Relaxed crystal structures

Na2BaSnTe4 (I-42m), relaxed in HSEsol:
{"group": "I-42m", "cell": {"a": 7.908, "c": 8.356}, "sites": [["Na", "4c", 0, 0.5, 0], ["Ba", "2a", 0, 0, 0], ["Sn", "2b", 0, 0, 0.5], ["Te", "8i", 0.2042, 0.2042, 0.3183]]}

Na2SnTe2 (P-3m1), relaxed in HSEsol:
{"group": "P-3m1", "cell": {"a": 4.849, "c": 7.65}, "sites": [["Sn", "1a", 0, 0, 0], ["Te", "2d", "1/3", "2/3", 0.2167], ["Na", "2d", "1/3", "2/3", 0.6353]]}

Ag2SnTe2 (P-3m1), relaxed in HSEsol:
{"group": "P-3m1", "cell": {"a": 4.534, "c": 7.492}, "sites": [["Sn", "1a", 0, 0, 0], ["Te", "2d", "1/3", "2/3", 0.2333], ["Ag", "2d", "1/3", "2/3", 0.6088]]}

Ag2SnTe2 (R-3m), relaxed in HSEsol:
{"group": "R-3m", "cell": {"a": 4.44, "c": 23.946}, "sites": [["Sn", "3a", 0, 0, 0], ["Te", "6c", 0, 0, 0.2537], ["Ag", "6c", 0, 0, 0.136]]}

Ag4MgSnTe4 (R-3m), relaxed in HSEsol:
{"group": "R-3m", "cell": {"a": 4.43, "c": 45.848}, "sites": [["Sn", "3a", 0, 0, 0], ["Mg", "3b", 0, 0, 0.5], ["Te", "6c", 0, 0, 0.1328], ["Te", "6c", 0, 0, 0.375], ["Ag", "6c", 0, 0, 0.0717], ["Ag", "6c", 0, 0, 0.4367]]}

ZrSnTe (P4/nmm), relaxed in HSEsol:
{"group": "P4/nmm", "origin": 2, "cell": {"a": 4.035, "c": 8.648}, "sites": [["Sn", "2a", 0.75, 0.25, 0], ["Zr", "2c", 0.25, 0.25, 0.2642], ["Te", "2c", 0.25, 0.25, 0.6185]]}

Ag4MgSnTe4 (P4mm), relaxed in HSEsol:
{"group": "P4mm", "cell": {"a": 6.292, "c": 6.669}, "sites": [["Ag", "4d", 0.2618, 0.2618, 0], ["Sn", "1a", 0, 0, 0.3488], ["Mg", "1b", 0.5, 0.5, 0.3208], ["Te", "2c", 0.5, 0, 0.3096], ["Te", "1a", 0, 0, 0.7831], ["Te", "1b", 0.5, 0.5, 0.7368]]}

Ag4MgSnTe4 (Cm), relaxed in HSEsol:
{"group": "Cm", "cell": {"a": 15.046, "b": 4.353, "c": 8.07, "beta": 96.15}, "sites": [["Sn", "2a", 0, 0, 0], ["Mg", "2a", 0.7472, 0, 0.176], ["Te", "2a", 0.1461, 0, 0.3262], ["Te", "2a", 0.9051, 0, 0.6505], ["Te", "2a", 0.6316, 0, 0.8717], ["Te", "2a", 0.3721, 0, 0.1215], ["Ag", "2a", 0.7157, 0, 0.5582], ["Ag", "2a", 0.2911, 0, 0.7936], ["Ag", "2a", 0.3381, 0, 0.4596], ["Ag", "2a", 0.0992, 0, 0.6461]]}

La2SnTe3 (P-4m2), relaxed in HSEsol:
{"group": "P-4m2", "cell": {"a": 4.389, "c": 9.557}, "sites": [["Sn", "1a", 0, 0, 0], ["Te", "1b", 0.5, 0.5, 0], ["La", "2g", 0, 0.5, 0.2805], ["Te", "2g", 0, 0.5, 0.6271]]}

Y2SnTe3 (P-4m2), relaxed in HSEsol:
{"group": "P-4m2", "cell": {"a": 4.24, "c": 9.17}, "sites": [["Sn", "1a", 0, 0, 0], ["Te", "1b", 0.5, 0.5, 0], ["Y", "2g", 0, 0.5, 0.2784], ["Te", "2g", 0, 0.5, 0.6234]]}

La2SnTe3 (P42/nmc), relaxed in HSEsol:
{"group": "P4_2/nmc", "origin": 1, "cell": {"a": 4.389, "c": 19.128}, "sites": [["Sn", "2a", 0, 0, 0], ["Te", "2b", 0, 0, 0.5], ["La", "4d", 0, 0.5, 0.1402], ["Te", "4d", 0, 0.5, 0.3135]]}

La2SnTe3 (P21/m), relaxed in HSEsol:
{"group": "P2_1/m", "cell": {"a": 8.863, "b": 4.355, "c": 9.549, "beta": 91}, "sites": [["Sn", "2e", 0.1259, 0.25, -0.0063], ["Te", "2e", 0.6552, 0.25, -0.0055], ["La", "2e", 0.1185, 0.75, 0.2846], ["La", "2e", 0.6212, 0.75, 0.277], ["Te", "2e", 0.1303, 0.75, 0.6271], ["Te", "2e", 0.6242, 0.75, 0.6283]]}

La2SnTe3 (Pccm), relaxed in HSEsol:
{"group": "Pccm", "cell": {"a": 6.275, "b": 9.433, "c": 6.169}, "sites": [["La", "4q", 0.2439, 0.2796, 0], ["Sn", "2e", 0, 0, 0.25], ["Te", "2f", 0.5, 0, 0.25], ["Te", "4q", 0.2522, 0.6305, 0]]}
